Relaxed structures: Fd-3m ZnGa2O4(111) on Fm-3m K2Te(111)

2 cells of ZnGa2O4(111) on 2 of K2Te(111), with [1-10] along [10-1]; the film is strained by −2.3% and −2.3% in the plane and +1.6% along its normal. The learned potential PET-MAD placed the film on the substrate, for up to three pairs of terminations. DFT then relaxed up to 6 Å on each side of the interface, with the rest of the substrate held and the rest of the film rigid, and the same atoms of each slab alone.

The interface (32 Ga, 16 K, 64 O, 8 Te and 16 Zn atoms), relaxed in r2SCAN+rVV10:
136
Lattice="5.7496 0 0 0 9.9585 0 0 0 50.4" pbc="T T F"
K 5.748 3.322 6.565
K 2.874 8.302 6.565
Te 0 0.001 7.671
Te 2.875 4.98 7.671
K 2.883 1.669 8.884
K 0.008 6.648 8.884
K 0 0 11.218
K 2.875 4.979 11.218
Te 2.875 1.66 12.391
Te 0 6.639 12.391
K 0 3.32 13.565
K 2.875 8.299 13.565
K 2.875 1.66 15.912
K 0 6.639 15.912
Te 0 3.32 17.086
Te 2.875 8.299 17.086
K 0 0 18.259
K 2.875 4.979 18.259
K 3.001 8.383 20.591
K 5.673 3.268 20.856
Te 0.215 0.032 21.565
Te 2.724 5.024 22.109
K 3.27 0.731 23.675
K 5.397 7.5 23.756
Ga 2.424 4.654 24.561
Zn 5.281 2.932 25.53
O 1.097 3.896 25.645
O 3.669 3.858 25.705
O 2.364 6.094 25.749
Zn 2.363 7.957 25.74
O 3.939 8.814 25.734
O 5.182 1.161 25.779
O 0.771 8.785 25.782
O 2.338 1.317 25.91
O 5.226 6.222 25.943
Ga 0.879 0.444 26.808
Ga 3.792 0.439 26.878
Ga 5.221 7.945 26.899
Ga 2.358 2.891 26.962
Ga 3.825 5.44 26.985
Ga 0.892 5.451 26.97
O 2.35 4.587 27.937
O 5.218 9.58 27.966
O 1.021 2.049 28.089
O 3.66 2.045 28.117
O 5.233 4.7 28.11
O 0.8 7.009 28.125
O 3.893 7.016 28.118
O 2.338 9.724 28.077
Zn 5.222 2.892 28.849
Zn 2.342 7.958 28.842
Ga 2.333 1.254 29.357
Ga 5.222 6.268 29.389
Zn 2.341 4.585 29.941
Zn 5.214 9.578 29.913
O 1.03 0.512 30.644
O 3.652 0.516 30.643
O 2.344 2.788 30.644
O 0.777 5.495 30.643
O 3.905 5.491 30.644
O 5.219 7.767 30.644
O 5.218 2.932 30.762
O 2.344 7.911 30.762
Ga 0.904 2.101 31.812
Ga 3.778 2.104 31.813
Ga 5.218 4.592 31.813
Ga 0.904 7.083 31.813
Ga 3.779 7.08 31.812
Ga 2.343 9.571 31.813
O 2.341 1.273 32.862
O 5.215 6.253 32.862
O 5.215 1.416 32.98
O 0.779 3.692 32.98
O 3.909 3.689 32.982
O 2.34 6.396 32.98
O 1.034 8.668 32.982
O 3.654 8.671 32.98
Zn 2.344 4.591 33.686
Zn 5.219 9.57 33.686
Ga 5.217 2.932 34.253
Ga 2.342 7.911 34.253
Zn 2.341 1.273 34.82
Zn 5.216 6.252 34.82
O 0.777 2.176 35.525
O 3.905 2.172 35.526
O 5.219 4.447 35.526
O 1.03 7.151 35.526
O 3.652 7.155 35.525
O 2.344 9.427 35.526
O 2.344 4.591 35.644
O 5.218 9.571 35.644
Ga 5.218 1.272 36.695
Ga 0.904 3.764 36.695
Ga 3.779 3.761 36.694
Ga 2.343 6.251 36.695
Ga 0.904 8.74 36.694
Ga 3.778 8.743 36.695
O 5.215 2.933 37.744
O 2.341 7.912 37.744
O 0.779 0.372 37.862
O 3.909 0.369 37.864
O 2.34 3.076 37.862
O 1.034 5.348 37.864
O 3.654 5.351 37.862
O 5.215 8.055 37.862
Zn 2.344 1.264 38.634
Zn 5.219 6.258 38.591
Ga 2.344 4.562 39.132
Ga 5.218 9.6 39.157
Zn 5.218 2.885 39.699
Zn 2.344 7.954 39.665
O 5.218 1.114 40.411
O 1.013 3.847 40.378
O 3.674 3.847 40.377
O 2.343 6.148 40.394
O 0.789 8.789 40.378
O 3.898 8.789 40.38
O 2.343 1.29 40.553
O 5.218 6.253 40.636
Ga 0.952 5.371 41.536
Ga 3.735 5.372 41.535
Ga 5.218 7.997 41.516
Ga 0.908 0.479 41.692
Ga 3.78 0.481 41.693
Ga 2.343 2.911 41.7
O 2.345 4.641 42.575
O 5.217 9.521 42.588
O 1.03 2.063 42.721
O 3.656 2.064 42.723
O 2.345 9.72 42.686
O 5.219 4.712 42.857
O 0.801 6.985 42.857
O 3.887 6.987 42.86
Zn 2.343 7.999 43.046
Zn 5.218 2.826 43.117
Ga 5.218 6.24 43.829

The strained slab of Fd-3m ZnGa2O4(111) alone (32 Ga, 64 O and 16 Zn atoms), relaxed in r2SCAN+rVV10:
112
Lattice="5.7496 0 0 0 9.9585 0 0 0 33.6" pbc="T T F"
Ga 2.344 4.611 7.232
Zn 2.344 8.021 7.943
Zn 5.219 2.841 7.989
O 1.007 3.861 8.181
O 3.682 3.861 8.181
O 2.344 6.144 8.191
O 0.787 8.791 8.347
O 3.901 8.79 8.347
O 5.219 1.123 8.374
O 2.344 1.327 8.461
O 5.219 6.22 8.475
Ga 0.905 0.422 9.384
Ga 3.784 0.422 9.384
Ga 5.219 7.939 9.384
Ga 2.344 2.851 9.542
Ga 0.857 5.476 9.519
Ga 3.832 5.476 9.519
O 2.344 4.595 10.41
O 5.219 9.562 10.512
O 2.344 9.735 10.646
O 1.024 2.056 10.674
O 3.665 2.055 10.673
O 5.219 4.699 10.654
O 0.799 7.003 10.674
O 3.889 7.003 10.675
Zn 5.219 2.896 11.397
Zn 2.344 7.962 11.367
Ga 2.344 1.248 11.912
Ga 5.219 6.283 11.932
Zn 5.218 9.582 12.441
Zn 2.343 4.59 12.479
O 1.033 0.516 13.192
O 3.655 0.52 13.191
O 2.347 2.791 13.192
O 0.78 5.499 13.191
O 3.908 5.495 13.192
O 5.222 7.771 13.192
O 5.221 2.935 13.311
O 2.347 7.915 13.311
Ga 0.907 2.105 14.36
Ga 3.781 2.108 14.361
Ga 5.221 4.596 14.361
Ga 0.907 7.087 14.361
Ga 3.782 7.084 14.36
Ga 2.346 9.575 14.361
O 2.344 1.277 15.41
O 5.218 6.257 15.41
O 5.218 1.42 15.528
O 0.782 3.695 15.528
O 3.912 3.693 15.53
O 2.343 6.399 15.528
O 1.037 8.672 15.53
O 3.657 8.675 15.528
Zn 2.347 4.595 16.234
Zn 5.222 9.574 16.234
Ga 5.22 2.935 16.802
Ga 2.345 7.915 16.802
Zn 2.344 1.277 17.368
Zn 5.219 6.256 17.368
O 0.78 2.18 18.073
O 3.908 2.176 18.074
O 5.222 4.451 18.074
O 1.033 7.155 18.074
O 3.655 7.159 18.073
O 2.347 9.43 18.074
O 2.347 4.595 18.193
O 5.221 9.575 18.193
Ga 5.221 1.276 19.243
Ga 0.907 3.767 19.243
Ga 3.782 3.765 19.242
Ga 2.346 6.255 19.243
Ga 0.907 8.744 19.242
Ga 3.781 8.747 19.243
O 5.218 2.937 20.292
O 2.344 7.916 20.292
O 0.782 0.376 20.41
O 3.912 0.373 20.412
O 2.343 3.08 20.41
O 1.037 5.352 20.412
O 3.657 5.355 20.41
O 5.218 8.059 20.41
Zn 5.222 6.262 21.139
Zn 2.347 1.268 21.182
Ga 2.347 4.566 21.68
Ga 5.221 9.604 21.706
Zn 5.221 2.889 22.247
Zn 2.347 7.957 22.213
O 1.016 3.851 22.926
O 3.677 3.851 22.925
O 2.346 6.152 22.942
O 0.792 8.793 22.927
O 3.901 8.793 22.928
O 5.221 1.118 22.959
O 2.346 1.294 23.101
O 5.221 6.257 23.184
Ga 0.955 5.375 24.085
Ga 3.738 5.376 24.083
Ga 5.221 8.001 24.065
Ga 0.911 0.483 24.241
Ga 3.783 0.485 24.241
Ga 2.346 2.915 24.248
O 2.348 4.645 25.123
O 5.22 9.525 25.136
O 2.348 9.724 25.234
O 1.033 2.067 25.269
O 3.659 2.068 25.271
O 5.222 4.715 25.405
O 0.804 6.989 25.405
O 3.89 6.991 25.409
Zn 2.346 8.002 25.594
Zn 5.221 2.83 25.665
Ga 5.221 6.244 26.378
